Relaxed structures from a DFT study of N on O's site in amorphous InGaZnO4 (cooled at 270 K/ps)

They can include metastable forms and reference structures, such as a clean host or a free molecule. Learned potentials proposed many of the starting structures, and made any amorphous part.

A periodic cell (Ga24In24NO95Zn24, charge -1), relaxed in HSE06:
168
Lattice="12.8965 0 0 0 12.8965 0 0 0 12.8965" pbc="T T T"
Zn 10.46 7.731 0.007
In 8.666 0.382 0.1
O 0.655 0.601 0.111
O 12.289 7.125 0.085
In 6.266 8.194 0.057
In 0.419 8.935 0.12
In 0.004 2.582 0.215
O 0.612 4.691 0.204
O 6.203 2.422 0.343
Zn 5.447 4.386 0.419
In 3.427 11.045 0.512
Ga 3.099 7.427 0.562
O 6.864 5.789 0.697
O 10.494 9.55 0.756
Zn 8.605 9.98 0.825
O 5.22 10.121 0.854
Ga 0.224 11.951 0.879
O 9.889 6.022 1.143
In 11.88 5.388 1.267
O 4.728 7.531 1.309
O 8.915 1.976 1.396
O 4.366 0.003 1.533
Zn 3.329 1.885 1.47
O 11.524 3.363 1.61
O 1.768 11.284 1.625
In 6.276 11.753 1.639
O 4.085 3.954 1.679
In 2.141 4.696 1.713
O 7.433 8.722 1.666
O 8.48 11.762 1.659
O 1.469 2.633 1.834
O 1.848 6.773 1.795
In 7.039 2.321 2.196
O 11.905 11.711 2.189
O 12.835 9.068 2.341
Ga 10.248 2.534 2.539
Zn 6.632 5.844 2.578
Zn 4.87 9.037 2.626
Ga 11.127 9.959 2.554
O 6.801 0.454 3.019
Zn 10.031 6.802 3.025
Zn 1.408 10.193 3.144
O 11.918 6.103 3.244
Zn 0.578 7.381 3.178
O 10.511 0.919 3.435
O 6.69 3.86 3.441
O 9.986 8.693 3.439
O 3.088 9.225 3.392
Zn 7.927 8.467 3.474
O 5.371 11.094 3.531
O 3.495 1.958 3.557
O 8.209 6.433 3.6
O 5.088 5.915 3.709
In 8.728 12.434 3.719
In 4.682 0.201 3.83
O 2.193 4.468 3.829
In 1.328 2.292 3.922
In 4.509 3.894 3.866
O 9.681 3.502 4.013
Ga 11.836 12.568 3.978
O 0.742 0.162 4.06
O 10.589 11.146 4.118
O 6.011 8.553 4.391
O 7.998 10.489 4.37
O 12.363 2.965 4.705
Zn 11.665 4.809 4.727
In 8.238 4.808 4.944
O 1.301 7.667 5.036
Ga 6.264 10.339 4.959
Ga 2.973 8.681 5.085
O 0.869 10.42 5.082
O 5.464 1.64 5.239
Ga 5.558 6.891 5.167
O 8.525 0.878 5.367
O 3.377 12.5 5.39
In 10.357 1.959 5.453
In 9.676 9.829 5.5
Ga 1.557 12.162 5.471
In 2.33 5.534 5.577
O 10.173 5.579 5.824
O 3.817 7.13 5.759
O 11.543 0.227 5.873
Zn 3.683 2.008 6.003
O 3.953 4.076 5.976
O 11.433 8.662 5.97
Ga 7.057 1.722 6.13
O 1.649 2.178 6.084
O 6.888 6.12 6.131
Ga 0.34 8.931 6.101
O 0.255 5.07 6.244
O 7.728 3.429 6.473
O 8.889 8.137 6.55
Ga 0.074 3.183 6.581
Ga 10.471 7.21 6.616
O 3.296 9.597 6.62
O 6.049 11.079 6.564
Zn 4.128 11.375 6.87
O 11.085 3.118 7.007
O 9.298 11.166 7.042
O 1.37 12.34 7.247
In 11.034 12.075 7.548
Zn 3.851 7.951 7.624
O 6.736 0.893 7.739
Zn 6.813 4.698 7.654
O 2.487 5.598 7.671
Ga 7.611 7.362 7.663
Zn 7.499 11.804 7.65
O 5.832 7.958 7.823
O 0.64 8.266 7.812
Ga 3.759 4.179 7.938
Zn 1.829 1.259 8.046
O 3.79 2.178 8.017
In 0.501 6.186 8.04
In 10.145 4.659 8.102
O 11.253 6.682 8.229
O 8.386 5.721 8.306
O 0.56 2.94 8.433
O 12.27 10.695 8.548
O 5.25 4.96 8.633
O 4.242 12.385 8.605
Ga 5.206 1.078 8.716
Ga 0.997 11.553 8.893
O 10.592 0.493 9.079
O 7.755 8.48 9.253
In 12.086 8.729 9.341
O 3.767 7.779 9.535
Ga 5.823 8.506 9.614
O 2.306 10.448 9.602
O 7.842 11.901 9.555
N 0.916 0.36 9.67
O 10.655 3.487 9.712
O 3.074 4.135 9.825
In 12.128 1.752 9.893
Ga 1.274 3.893 9.891
O 0.407 5.471 9.967
Ga 3.908 11.251 9.995
Ga 9.159 0.075 10.134
O 5.37 10.193 10.252
O 5.497 1.666 10.435
In 4.406 5.937 10.465
Zn 2.361 8.672 10.476
O 10.512 9.171 10.619
Ga 8.761 8.556 10.714
O 0.539 8.233 10.854
Zn 4.101 2.986 10.973
O 8.527 1.589 11.092
O 5.857 7.395 11.117
Zn 6.911 11.147 11.059
O 0.88 2.67 11.161
Ga 9.814 2.992 11.249
In 1.962 0.703 11.405
Zn 6.905 2.909 11.383
O 5.405 4.358 11.426
O 3.574 12.107 11.614
Zn 0.827 6.246 11.695
O 9.757 12.136 11.705
O 9.034 7.091 11.785
O 11.219 2.029 11.887
O 8.532 4.102 11.876
O 7.778 9.597 11.939
Zn 10.896 10.652 11.894
O 2.854 6.317 11.999
Zn 5.144 0.795 12.371
O 3.416 1.846 12.375
O 12.747 10.792 12.374
O 6.711 12.488 12.54
O 2.514 9.077 12.735
Ga 8.501 5.654 12.798
